Relaxed surfaces of Cu3In2Ga3P2S6 (P-4m2)

Miller indices refer to the conventional cell with roughly a = 3.9 Å, c = 21.8 Å. A slab's termination, or an adsorbate's site, needn't be the most stable one. Unless it was free, the lattice is the bulk crystal's, which may come from another functional.

A (001) slab (6 Cu, 6 Ga, 4 In, 4 P and 12 S atoms), relaxed in r2SCAN+rVV10:
32
Lattice="5.4345 0 0 0 5.4345 0 0 0 36.0946" pbc="T T F"
Cu 0 0 8.252
S 1.495 1.495 8.374
S 3.94 3.94 8.374
In 2.717 0 9.954
In 0 2.717 9.954
S 4.079 1.356 11.523
S 1.356 4.079 11.523
Cu 0 0 12.782
Cu 2.717 2.717 12.775
S 1.36 1.36 14.023
S 4.075 4.075 14.023
Ga 2.717 0 15.348
Ga 0 2.717 15.348
P 4.076 1.358 16.69
P 1.358 4.076 16.69
Ga 0 0 18.048
Ga 2.717 2.717 18.046
P 1.359 1.359 19.405
P 4.075 4.075 19.405
Ga 2.717 0 20.747
Ga 0 2.717 20.747
S 4.077 1.357 22.072
S 1.357 4.077 22.072
Cu 0 0 23.319
Cu 2.717 2.717 23.312
S 1.361 1.361 24.571
S 4.073 4.073 24.571
In 2.717 0 26.14
In 0 2.717 26.14
S 4.212 1.223 27.72
S 1.223 4.212 27.72
Cu 2.717 2.717 27.842

A (001) slab (3 Cu, 3 Ga, 2 In, 2 P and 6 S atoms), relaxed in r2SCAN+rVV10 with the first 9 atoms held:
16
Lattice="3.8427 0 0 0 3.8427 0 0 0 34.8391" pbc="T T F"
Ga 0 0 12.435
P 0 1.921 13.792
Ga 1.921 1.921 15.134
S 1.921 0 16.458
Cu 0 0 17.7
S 0 1.921 18.956
In 1.921 1.921 20.512
S 1.921 0 22.067
Cu 0 0 23.312
Cu 0 0 7.491
S 0 1.921 8.293
Ga 1.921 1.921 9.708
P 1.921 0 11.046
S 0 1.921 24.521
In 1.921 1.921 26.169
S 1.921 0 27.622
